Relaxed crystal structures

InTeS (P21/c), relaxed in r2SCAN+rVV10:
{"group": "P2_1/c", "cell": {"a": 6.869, "b": 6.548, "c": 7.528, "beta": 95.97}, "sites": [["In", "4e", 0.2915, 0.1041, 0.3336], ["S", "4e", 0.3646, 0.0787, 0.6667], ["Te", "4e", 0.1021, 0.6637, 0.5794]]}
